Relaxed structures: Sb2As2Te3

Hydrostatic pressure was applied to Sb2As2Te3. The atoms and the lattice relaxed at each pressure.

Sb2As2Te3 (Pm), relaxed in r2SCAN+D3(BJ) (VASP):
{"group": "Pm", "cell": {"a": 7.158, "b": 4.148, "c": 13.823, "beta": 100.37}, "sites": [["As", "1a", 0.1463, 0, 0.4411], ["As", "1a", 0.2796, 0, 0.872], ["As", "1a", 0.7114, 0, 0.1579], ["As", "1b", 0.658, 0.5, 0.4487], ["Sb", "1a", 0.8573, 0, 0.5509], ["Sb", "1b", 0.2175, 0.5, 0.137], ["Sb", "1b", 0.3495, 0.5, 0.5407], ["Sb", "1b", 0.7761, 0.5, 0.8479], ["Te", "1a", 0.0004, 0, 0.9955], ["Te", "1a", 0.4354, 0, 0.2695], ["Te", "1a", 0.5553, 0, 0.728], ["Te", "1b", 0.0979, 0.5, 0.7448], ["Te", "1b", 0.5022, 0.5, 0.0013], ["Te", "1b", 0.9131, 0.5, 0.2648]]}

Sb2As2Te3 (Pm), at 1.5 GPa, relaxed in r2SCAN+D3(BJ) (VASP):
{"group": "Pm", "cell": {"a": 7.124, "b": 4.118, "c": 13.464, "beta": 100.35}, "sites": [["As", "1a", 0.1439, 0, 0.439], ["As", "1a", 0.2827, 0, 0.8657], ["As", "1a", 0.7125, 0, 0.1545], ["As", "1b", 0.6562, 0.5, 0.448], ["Sb", "1a", 0.8556, 0, 0.5529], ["Sb", "1b", 0.2186, 0.5, 0.1427], ["Sb", "1b", 0.3468, 0.5, 0.5419], ["Sb", "1b", 0.7792, 0.5, 0.851], ["Te", "1a", 0.0005, 0, 0.9978], ["Te", "1a", 0.4378, 0, 0.2752], ["Te", "1a", 0.5575, 0, 0.725], ["Te", "1b", 0.0957, 0.5, 0.7381], ["Te", "1b", 0.5013, 0.5, 0.0003], ["Te", "1b", 0.912, 0.5, 0.268]]}

Sb2As2Te3 (Pm), at 1.5 GPa, relaxed in rev-vdW-DF2 (VASP):
{"group": "Pm", "cell": {"a": 7.192, "b": 4.155, "c": 13.409, "beta": 100.47}, "sites": [["As", "1a", 0.141, 0, 0.4365], ["As", "1a", 0.2856, 0, 0.8623], ["As", "1a", 0.7136, 0, 0.1522], ["As", "1b", 0.6542, 0.5, 0.4461], ["Sb", "1a", 0.8551, 0, 0.5532], ["Sb", "1b", 0.2195, 0.5, 0.1469], ["Sb", "1b", 0.3446, 0.5, 0.5421], ["Sb", "1b", 0.7811, 0.5, 0.8528], ["Te", "1a", 0.0008, 0, 0.9994], ["Te", "1a", 0.4409, 0, 0.2787], ["Te", "1a", 0.5568, 0, 0.7237], ["Te", "1b", 0.0946, 0.5, 0.7349], ["Te", "1b", 0.5008, 0.5, 0.0005], ["Te", "1b", 0.9113, 0.5, 0.2705]]}

Sb2As2Te3 (Pm), at 3 GPa, relaxed in r2SCAN+D3(BJ) (VASP):
{"group": "Pm", "cell": {"a": 7.083, "b": 4.09, "c": 13.243, "beta": 100.42}, "sites": [["As", "1a", 0.1419, 0, 0.4374], ["As", "1a", 0.2846, 0, 0.8624], ["As", "1a", 0.7143, 0, 0.1524], ["As", "1b", 0.6546, 0.5, 0.4474], ["Sb", "1a", 0.8547, 0, 0.5541], ["Sb", "1b", 0.22, 0.5, 0.1463], ["Sb", "1b", 0.3449, 0.5, 0.5425], ["Sb", "1b", 0.7807, 0.5, 0.8523], ["Te", "1a", 0.0002, 0, 0.9993], ["Te", "1a", 0.4393, 0, 0.279], ["Te", "1a", 0.5584, 0, 0.7222], ["Te", "1b", 0.0938, 0.5, 0.7342], ["Te", "1b", 0.5006, 0.5, 0], ["Te", "1b", 0.9118, 0.5, 0.2704]]}

Sb2As2Te3 (Pm), at 3 GPa, relaxed in rev-vdW-DF2 (VASP):
{"group": "Pm", "cell": {"a": 7.138, "b": 4.122, "c": 13.255, "beta": 100.52}, "sites": [["As", "1a", 0.1398, 0, 0.4351], ["As", "1a", 0.2859, 0, 0.8618], ["As", "1a", 0.7142, 0, 0.1515], ["As", "1b", 0.6542, 0.5, 0.4458], ["Sb", "1a", 0.8554, 0, 0.5546], ["Sb", "1b", 0.2204, 0.5, 0.1486], ["Sb", "1b", 0.3439, 0.5, 0.5422], ["Sb", "1b", 0.7812, 0.5, 0.8522], ["Te", "1a", 0.0003, 0, 0], ["Te", "1a", 0.4415, 0, 0.2815], ["Te", "1a", 0.5566, 0, 0.721], ["Te", "1b", 0.0941, 0.5, 0.7327], ["Te", "1b", 0.501, 0.5, 0.0006], ["Te", "1b", 0.9116, 0.5, 0.2723]]}

Sb2As2Te3 (Pm), at 6 GPa, relaxed in r2SCAN+D3(BJ) (VASP):
{"group": "Pm", "cell": {"a": 6.993, "b": 4.044, "c": 12.973, "beta": 100.59}, "sites": [["As", "1a", 0.1397, 0, 0.4351], ["As", "1a", 0.2856, 0, 0.8611], ["As", "1a", 0.7148, 0, 0.1508], ["As", "1b", 0.6542, 0.5, 0.4466], ["Sb", "1a", 0.8557, 0, 0.5561], ["Sb", "1b", 0.2209, 0.5, 0.1494], ["Sb", "1b", 0.3441, 0.5, 0.5429], ["Sb", "1b", 0.7811, 0.5, 0.852], ["Te", "1a", 0.4412, 0, 0.2836], ["Te", "1a", 0.5576, 0, 0.7182], ["Te", "1a", 0.9999, 0, 0.0003], ["Te", "1b", 0.0921, 0.5, 0.7302], ["Te", "1b", 0.5006, 0.5, 0.0002], ["Te", "1b", 0.9126, 0.5, 0.2735]]}

Sb2As2Te3 (Pm), at 6 GPa, relaxed in rev-vdW-DF2 (VASP):
{"group": "Pm", "cell": {"a": 7.029, "b": 4.07, "c": 13.038, "beta": 100.65}, "sites": [["As", "1a", 0.1378, 0, 0.4329], ["As", "1a", 0.2864, 0, 0.8618], ["As", "1a", 0.7141, 0, 0.1503], ["As", "1b", 0.6546, 0.5, 0.4454], ["Sb", "1a", 0.8566, 0, 0.5568], ["Sb", "1b", 0.2211, 0.5, 0.1507], ["Sb", "1b", 0.3431, 0.5, 0.5422], ["Sb", "1b", 0.7812, 0.5, 0.8513], ["Te", "1a", 0.4427, 0, 0.2854], ["Te", "1a", 0.5556, 0, 0.7174], ["Te", "1a", 0.9997, 0, 0.0006], ["Te", "1b", 0.0935, 0.5, 0.7298], ["Te", "1b", 0.5014, 0.5, 0.0008], ["Te", "1b", 0.9121, 0.5, 0.2746]]}
